Relaxed structures from a DFT study of the Σ37 (750)[001] symmetric tilt grain boundary in bcc Nb

They can include metastable forms and reference structures, such as a clean host or a free molecule. Learned potentials proposed many of the starting structures, and made any amorphous part.

One form of the boundary (Nb66), relaxed in r2SCAN:
66
Lattice="3.3034 0 0 1.6517 14.2086 0 0 0 25.6473" pbc="T T T"
Nb 2.041 12.797 0.323
Nb 1.922 0.893 0.822
Nb 3.574 3.133 1.175
Nb 2.05 5.487 1.46
Nb 3.896 7.818 1.997
Nb 2.277 10.059 2.315
Nb 3.808 12.418 2.5
Nb 0.129 0.563 3.284
Nb 1.771 2.801 3.533
Nb 3.557 5.159 3.632
Nb 2.388 7.568 4.502
Nb 4.087 9.818 4.639
Nb 2.427 12.22 4.681
Nb 1.602 5.116 5.825
Nb 3.261 2.714 5.868
Nb 1.562 0.464 6.005
Nb 4.383 12.263 6.875
Nb 2.596 9.905 6.973
Nb 0.955 7.668 7.223
Nb 2.982 5.314 8.007
Nb 1.451 2.955 8.192
Nb 3.07 0.714 8.51
Nb 2.876 12.591 9.047
Nb 4.4 10.237 9.331
Nb 2.748 7.997 9.685
Nb 1.215 5.692 10.184
Nb 2.958 3.342 10.517
Nb 1.332 1.043 10.881
Nb 4.605 12.95 11.299
Nb 2.89 10.656 11.665
Nb 1.176 8.363 12.032
Nb 2.797 6.061 12.45
Nb 1.171 3.762 12.813
Nb 2.914 1.412 13.146
Nb 3.033 13.316 13.646
Nb 1.381 11.075 13.999
Nb 2.905 8.722 14.284
Nb 1.059 6.391 14.821
Nb 2.678 4.15 15.139
Nb 1.147 1.791 15.323
Nb 4.826 13.645 16.107
Nb 3.185 11.408 16.357
Nb 1.398 9.049 16.456
Nb 2.567 6.641 17.325
Nb 2.528 1.988 17.505
Nb 0.868 4.39 17.462
Nb 3.354 9.093 18.649
Nb 1.694 11.495 18.692
Nb 3.393 13.745 18.829
Nb 0.572 1.945 19.698
Nb 2.359 4.304 19.797
Nb 4.001 6.541 20.047
Nb 1.973 8.895 20.831
Nb 3.504 11.254 21.016
Nb 1.885 13.495 21.333
Nb 2.079 1.618 21.87
Nb 0.555 3.971 22.155
Nb 2.207 6.211 22.508
Nb 3.74 8.516 23.008
Nb 1.997 10.867 23.341
Nb 3.623 13.165 23.704
Nb 0.351 1.259 24.122
Nb 2.065 3.552 24.489
Nb 3.779 5.845 24.855
Nb 2.158 8.147 25.273
Nb 3.784 10.446 25.637

One form of the boundary (Nb64), relaxed in r2SCAN:
64
Lattice="3.3034 0 0 1.6517 14.2086 0 0 0 24.8538" pbc="T T T"
Nb 3.046 10.825 0.065
Nb 4.785 13.066 0.4
Nb 1.493 1.004 0.708
Nb 3.071 3.261 1.031
Nb 1.323 5.682 1.38
Nb 2.901 8.097 1.94
Nb 1.303 10.428 2.345
Nb 3.114 12.679 2.858
Nb 3.191 0.634 3.125
Nb 1.503 2.921 3.331
Nb 3.021 5.339 3.501
Nb 1.079 7.731 4.304
Nb 2.804 10.026 4.556
Nb 1.538 12.363 5.396
Nb 1.617 0.394 5.544
Nb 3.261 2.699 5.605
Nb 1.557 5.118 5.638
Nb 4.109 9.905 6.795
Nb 2.365 7.549 6.911
Nb 3.504 5.146 7.81
Nb 1.724 2.743 7.866
Nb 3.336 0.442 7.976
Nb 3.409 12.429 8.147
Nb 2.101 10.133 9.015
Nb 3.773 7.823 9.324
Nb 1.954 5.434 9.942
Nb 3.474 3.014 10.175
Nb 1.767 0.746 10.396
Nb 1.818 12.804 10.69
Nb 3.612 10.557 11.208
Nb 2.02 8.178 11.618
Nb 3.638 5.755 12.114
Nb 1.909 3.383 12.492
Nb 0.17 1.143 12.827
Nb 3.462 13.204 13.135
Nb 1.885 10.948 13.458
Nb 3.632 8.527 13.807
Nb 2.054 6.112 14.367
Nb 3.652 3.781 14.772
Nb 1.841 1.529 15.285
Nb 1.764 13.575 15.552
Nb 3.452 11.287 15.757
Nb 1.934 8.87 15.928
Nb 3.876 6.477 16.731
Nb 2.151 4.182 16.983
Nb 3.417 1.846 17.822
Nb 1.694 11.509 18.032
Nb 3.338 13.814 17.971
Nb 3.398 9.091 18.065
Nb 0.846 4.303 19.222
Nb 2.59 6.659 19.338
Nb 1.451 9.063 20.236
Nb 3.231 11.465 20.293
Nb 1.619 13.766 20.403
Nb 1.546 1.78 20.574
Nb 2.854 4.076 21.442
Nb 1.182 6.385 21.75
Nb 3.001 8.775 22.369
Nb 1.481 11.194 22.602
Nb 3.188 13.463 22.823
Nb 3.137 1.405 23.117
Nb 1.343 3.651 23.635
Nb 2.935 6.03 24.045
Nb 1.317 8.454 24.54

One form of the boundary (Nb66), relaxed in r2SCAN:
66
Lattice="3.3034 0 0 1.6517 14.2086 0 0 0 25.6297" pbc="T T T"
Nb 4.34 11.977 0.045
Nb 2.644 14.155 0.399
Nb 2.672 2.126 0.734
Nb 1.077 4.444 1.068
Nb 2.806 6.88 1.44
Nb 1.207 9.279 1.979
Nb 2.798 11.577 2.375
Nb 4.298 13.813 2.876
Nb 0.939 1.773 3.129
Nb 2.636 4.077 3.348
Nb 1.123 6.501 3.554
Nb 3.033 8.889 4.333
Nb 1.311 11.179 4.593
Nb 2.577 13.514 5.419
Nb 2.505 1.534 5.563
Nb 0.874 3.824 5.633
Nb 2.593 6.233 5.677
Nb 3.312 11.039 6.815
Nb 1.741 8.673 6.91
Nb 3.927 6.262 7.844
Nb 2.402 3.861 7.912
Nb 0.791 1.569 8.019
Nb 4.025 13.562 8.176
Nb 2.026 11.265 9.025
Nb 3.649 8.969 9.325
Nb 2.162 6.58 9.958
Nb 0.649 4.143 10.221
Nb 2.354 1.853 10.454
Nb 2.318 13.908 10.729
Nb 3.839 11.687 11.239
Nb 2.13 9.36 11.632
Nb 3.802 6.939 12.101
Nb 2.205 4.525 12.505
Nb 0.615 2.231 12.86
Nb 2.311 0.054 13.213
Nb 2.283 12.083 13.549
Nb 3.878 9.764 13.883
Nb 2.149 7.329 14.255
Nb 3.748 4.929 14.794
Nb 2.157 2.631 15.19
Nb 0.657 0.395 15.691
Nb 4.016 12.436 15.944
Nb 2.319 10.132 16.163
Nb 3.832 7.707 16.369
Nb 1.922 5.32 17.148
Nb 3.644 3.029 17.408
Nb 2.378 0.695 18.234
Nb 4.081 10.385 18.447
Nb 2.45 12.674 18.378
Nb 2.362 7.975 18.492
Nb 1.643 3.17 19.63
Nb 3.215 5.536 19.725
Nb 1.028 7.947 20.659
Nb 2.553 10.348 20.727
Nb 4.164 12.639 20.834
Nb 0.93 0.647 20.991
Nb 2.929 2.944 21.84
Nb 1.306 5.239 22.14
Nb 2.793 7.629 22.773
Nb 4.306 10.065 23.035
Nb 2.601 12.356 23.269
Nb 2.637 0.301 23.544
Nb 1.116 2.522 24.054
Nb 2.825 4.849 24.447
Nb 1.153 7.269 24.916
Nb 2.75 9.684 25.32

The cleaved cell (Nb66), relaxed in r2SCAN:
66
Lattice="3.3034 0 0 1.6517 14.2086 0 0 0 38.6473" pbc="T T F"
Nb 1.29 4.732 7.046
Nb 2.953 2.539 7.314
Nb 1.303 0.266 7.712
Nb 4.584 12.22 8.034
Nb 2.909 9.972 8.318
Nb 1.254 7.721 8.625
Nb 2.926 5.305 9.044
Nb 1.294 2.966 9.52
Nb 2.953 0.636 9.929
Nb 2.944 12.552 10.278
Nb 1.268 10.26 10.589
Nb 2.902 8.004 10.914
Nb 1.248 5.725 11.335
Nb 2.917 3.4 11.775
Nb 1.293 1.029 12.195
Nb 4.621 12.899 12.595
Nb 2.957 10.629 12.932
Nb 1.258 8.335 13.276
Nb 2.853 6.076 13.656
Nb 1.19 3.799 14.017
Nb 2.911 1.405 14.401
Nb 3.032 13.279 14.919
Nb 1.4 11.043 15.27
Nb 2.952 8.703 15.561
Nb 1.122 6.399 16.049
Nb 2.722 4.167 16.351
Nb 1.171 1.796 16.547
Nb 4.828 13.638 17.348
Nb 3.192 11.4 17.627
Nb 1.416 9.045 17.745
Nb 2.624 6.651 18.554
Nb 2.567 2.019 18.725
Nb 0.907 4.412 18.683
Nb 3.35 9.13 19.934
Nb 1.71 11.529 19.961
Nb 3.424 13.775 20.053
Nb 0.607 1.974 20.918
Nb 2.376 4.331 21.018
Nb 4.019 6.574 21.273
Nb 1.97 8.952 22.117
Nb 3.52 11.323 22.29
Nb 1.919 13.549 22.581
Nb 2.114 1.653 23.099
Nb 0.566 3.994 23.374
Nb 2.197 6.229 23.721
Nb 3.714 8.571 24.257
Nb 1.983 10.968 24.627
Nb 3.645 13.24 24.987
Nb 0.403 1.292 25.375
Nb 2.105 3.59 25.715
Nb 3.767 5.859 26.05
Nb 2.085 8.198 26.454
Nb 3.704 10.571 26.873
Nb 2.033 12.893 27.311
Nb 2.039 0.964 27.734
Nb 0.407 3.222 28.059
Nb 2.082 5.514 28.368
Nb 3.74 7.807 28.719
Nb 2.078 10.137 29.128
Nb 3.709 12.476 29.603
Nb 0.388 0.683 30.022
Nb 2.044 2.936 30.329
Nb 3.719 5.184 30.612
Nb 2.088 7.436 30.935
Nb 3.736 9.71 31.333
Nb 2.073 11.904 31.601
